Relaxed structures from a DFT study of SiH2F2 adsorbed on Si-terminated NbSi2(10-12)

They can include metastable forms and reference structures, such as a clean host or a free molecule. Learned potentials proposed many of the starting structures, and made any amorphous part.

A slab (F2H2Nb27Si61), relaxed in rev-vdW-DF2 with the first 45 atoms held:
92
Lattice="14.3393 0 0 -4.658 10.7008 0 0 0 25" pbc="T T F"
Si 10.837 1.617 6
Si 6.56 2.243 6.037
Si -0.275 5.184 6
Si 9.787 5.81 6.037
Si 2.952 8.751 6
Si -1.325 9.377 6.037
Si 13.782 0.504 6.487
Si 2.67 4.071 6.487
Si 5.897 7.638 6.487
Nb 8.364 0.541 6.881
Si 4.105 1.081 6.863
Nb 11.592 4.108 6.881
Si 7.332 4.648 6.863
Nb 0.479 7.674 6.881
Si 10.559 8.215 6.863
Nb 0.284 2.986 7.313
Nb 3.511 6.553 7.313
Nb 6.738 10.12 7.313
Nb 1.702 0.082 7.744
Nb 4.929 3.648 7.744
Nb 8.156 7.215 7.744
Si 9.119 3.031 7.763
Si -1.993 6.598 7.763
Si 1.234 10.165 7.763
Si 12.238 1.901 8.138
Si 1.126 5.468 8.138
Si 4.353 9.035 8.138
Si 6.803 2.023 8.588
Si 2.526 2.649 8.626
Si 10.03 5.59 8.588
Si 5.753 6.216 8.626
Si -1.082 9.157 8.588
Si 8.981 9.783 8.626
Si 9.748 0.911 9.076
Si -1.364 4.478 9.076
Si 1.863 8.045 9.076
Nb 4.331 0.947 9.47
Si 0.071 1.487 9.451
Nb 7.558 4.514 9.47
Si 3.298 5.054 9.451
Nb 10.785 8.081 9.47
Si 6.525 8.621 9.451
Nb 10.589 3.393 9.901
Nb -0.523 6.96 9.901
Nb 2.704 10.526 9.901
Nb 12.004 0.49 10.311
Nb 0.891 4.066 10.303
Si 8.31 6.995 10.325
Nb 4.124 7.634 10.319
Si -2.809 10.552 10.318
Si 5.107 3.434 10.352
Si 11.444 5.879 10.7
Si 0.332 9.44 10.711
Si 8.212 2.307 10.754
Si 2.707 2.416 11.183
Si 12.843 3.063 11.165
Si 5.937 5.964 11.247
Si 1.72 6.638 11.185
Si 4.951 10.207 11.173
Si 9.18 9.562 11.259
Si 5.702 1.331 11.702
Si 8.939 4.894 11.692
Si -2.185 8.46 11.713
Nb 0.308 1.378 12.036
Nb 3.515 4.951 12.036
Nb 6.756 8.516 12.039
Si 10.488 1.873 12.198
Si -0.64 5.462 12.207
Si 2.59 9.009 12.209
Nb 3.345 0.212 12.4
Nb 9.812 7.335 12.415
Nb 6.595 3.749 12.562
Nb 11.221 4.464 12.844
Si 1.163 3.778 12.94
Nb 0.072 8.002 12.86
Si 12.281 0.239 12.951
Nb 7.952 0.904 12.974
Si 4.371 7.325 12.97
Si 4.054 2.649 13.173
Si 7.425 6.251 13.168
Si -3.689 9.768 13.218
Si 0.983 10.358 13.522
Si 12.848 2.631 13.568
Si 9.072 3.328 13.567
Si 1.651 6.133 13.584
Si -2.19 6.862 13.599
Si 4.908 9.673 13.555
H 6.23 3.919 14.421
H 7.856 1.109 14.871
Si 6.895 2.459 14.906
F 5.611 1.877 15.704
F 7.724 3.124 16.129

A slab (F2H2Nb27Si61), relaxed in rev-vdW-DF2 with the first 45 atoms held:
92
Lattice="14.3393 0 0 -4.658 10.7008 0 0 0 25" pbc="T T F"
Si 10.837 1.617 6
Si 6.56 2.243 6.037
Si -0.275 5.184 6
Si 9.787 5.81 6.037
Si 2.952 8.751 6
Si -1.325 9.377 6.037
Si 13.782 0.504 6.487
Si 2.67 4.071 6.487
Si 5.897 7.638 6.487
Nb 8.364 0.541 6.881
Si 4.105 1.081 6.863
Nb 11.592 4.108 6.881
Si 7.332 4.648 6.863
Nb 0.479 7.674 6.881
Si 10.559 8.215 6.863
Nb 0.284 2.986 7.313
Nb 3.511 6.553 7.313
Nb 6.738 10.12 7.313
Nb 1.702 0.082 7.744
Nb 4.929 3.648 7.744
Nb 8.156 7.215 7.744
Si 9.119 3.031 7.763
Si -1.993 6.598 7.763
Si 1.234 10.165 7.763
Si 12.238 1.901 8.138
Si 1.126 5.468 8.138
Si 4.353 9.035 8.138
Si 6.803 2.023 8.588
Si 2.526 2.649 8.626
Si 10.03 5.59 8.588
Si 5.753 6.216 8.626
Si -1.082 9.157 8.588
Si 8.981 9.783 8.626
Si 9.748 0.911 9.076
Si -1.364 4.478 9.076
Si 1.863 8.045 9.076
Nb 4.331 0.947 9.47
Si 0.071 1.487 9.451
Nb 7.558 4.514 9.47
Si 3.298 5.054 9.451
Nb 10.785 8.081 9.47
Si 6.525 8.621 9.451
Nb 10.589 3.393 9.901
Nb -0.523 6.96 9.901
Nb 2.704 10.526 9.901
Nb 12.005 0.497 10.303
Si 5.08 3.424 10.32
Nb 0.892 4.06 10.311
Nb 4.119 7.633 10.307
Si -2.789 10.57 10.317
Si 8.316 6.991 10.35
Si 8.216 2.306 10.708
Si 0.335 9.444 10.704
Si 11.453 5.855 10.751
Si 12.826 3.074 11.184
Si 5.938 5.993 11.205
Si 1.729 6.633 11.169
Si 9.168 9.543 11.228
Si 4.946 10.207 11.182
Si 2.726 2.43 11.256
Si 5.703 1.333 11.709
Si 8.952 4.897 11.692
Si -2.181 8.449 11.703
Nb 0.292 1.391 12.036
Nb 3.536 4.947 12.038
Nb 6.748 8.521 12.029
Si 10.485 1.878 12.209
Si -0.623 5.441 12.21
Si 2.587 9.025 12.204
Nb 3.367 0.202 12.417
Nb 6.58 3.786 12.408
Nb 9.803 7.343 12.559
Si 12.272 0.208 12.936
Nb 7.957 0.869 12.854
Nb 11.187 4.45 12.947
Si 4.396 7.348 12.947
Nb 0.098 8.029 12.854
Si 1.176 3.8 12.953
Si -3.657 9.861 13.125
Si 4.191 2.637 13.216
Si 7.365 6.219 13.181
Si 8.878 3.212 13.524
Si 12.857 2.62 13.579
Si 1.718 6.188 13.569
Si -2.078 6.871 13.559
Si 4.888 9.707 13.579
Si 1.041 10.425 13.591
H 9.937 8.701 14.028
Si 9.81 6.409 15.089
F 10.716 4.989 15.275
F 8.449 5.935 15.855
H 10.437 7.316 16.101

A slab (F2H2Nb27Si61), relaxed in rev-vdW-DF2 with the first 45 atoms held:
92
Lattice="14.3393 0 0 -4.658 10.7008 0 0 0 25" pbc="T T F"
Si 10.837 1.617 6
Si 6.56 2.243 6.037
Si -0.275 5.184 6
Si 9.787 5.81 6.037
Si 2.952 8.751 6
Si -1.325 9.377 6.037
Si 13.782 0.504 6.487
Si 2.67 4.071 6.487
Si 5.897 7.638 6.487
Nb 8.364 0.541 6.881
Si 4.105 1.081 6.863
Nb 11.592 4.108 6.881
Si 7.332 4.648 6.863
Nb 0.479 7.674 6.881
Si 10.559 8.215 6.863
Nb 0.284 2.986 7.313
Nb 3.511 6.553 7.313
Nb 6.738 10.12 7.313
Nb 1.702 0.082 7.744
Nb 4.929 3.648 7.744
Nb 8.156 7.215 7.744
Si 9.119 3.031 7.763
Si -1.993 6.598 7.763
Si 1.234 10.165 7.763
Si 12.238 1.901 8.138
Si 1.126 5.468 8.138
Si 4.353 9.035 8.138
Si 6.803 2.023 8.588
Si 2.526 2.649 8.626
Si 10.03 5.59 8.588
Si 5.753 6.216 8.626
Si -1.082 9.157 8.588
Si 8.981 9.783 8.626
Si 9.748 0.911 9.076
Si -1.364 4.478 9.076
Si 1.863 8.045 9.076
Nb 4.331 0.947 9.47
Si 0.071 1.487 9.451
Nb 7.558 4.514 9.47
Si 3.298 5.054 9.451
Nb 10.785 8.081 9.47
Si 6.525 8.621 9.451
Nb 10.589 3.393 9.901
Nb -0.523 6.96 9.901
Nb 2.704 10.526 9.901
Nb 12.004 0.494 10.312
Si 5.09 3.434 10.321
Nb 0.896 4.063 10.317
Si 8.31 6.99 10.322
Nb 4.12 7.628 10.312
Si -2.801 10.565 10.319
Si 8.217 2.304 10.713
Si 11.445 5.869 10.71
Si 0.337 9.439 10.727
Si 12.834 3.063 11.186
Si 1.728 6.65 11.157
Si 9.184 9.567 11.247
Si 4.949 10.203 11.185
Si 2.722 2.438 11.253
Si 5.96 6.005 11.259
Si 5.723 1.345 11.673
Si 8.936 4.896 11.714
Si -2.156 8.475 11.705
Nb 0.31 1.38 12.037
Nb 3.544 4.947 12.035
Nb 6.768 8.517 12.039
Si 10.457 1.896 12.213
Si -0.656 5.444 12.19
Si 2.574 9.05 12.215
Nb 3.353 0.226 12.405
Nb 6.587 3.778 12.408
Nb 9.817 7.347 12.406
Nb 7.96 0.879 12.876
Nb 11.195 4.439 12.865
Si 4.378 7.372 12.944
Nb 0.107 8.01 12.944
Si 12.274 0.208 12.95
Si 1.132 3.757 12.965
Si 4.206 2.641 13.199
Si 7.433 6.204 13.215
Si -3.688 9.77 13.208
Si 1.709 6.091 13.502
Si -2.217 6.831 13.547
Si 12.777 2.562 13.584
Si 8.912 3.297 13.606
Si 4.934 9.738 13.584
Si 1.012 10.508 13.613
H 0.441 8.694 14.639
Si -0.123 7.304 15.563
H -0.512 5.867 15.73
F -1.21 8.165 16.391
F 1.226 7.429 16.451
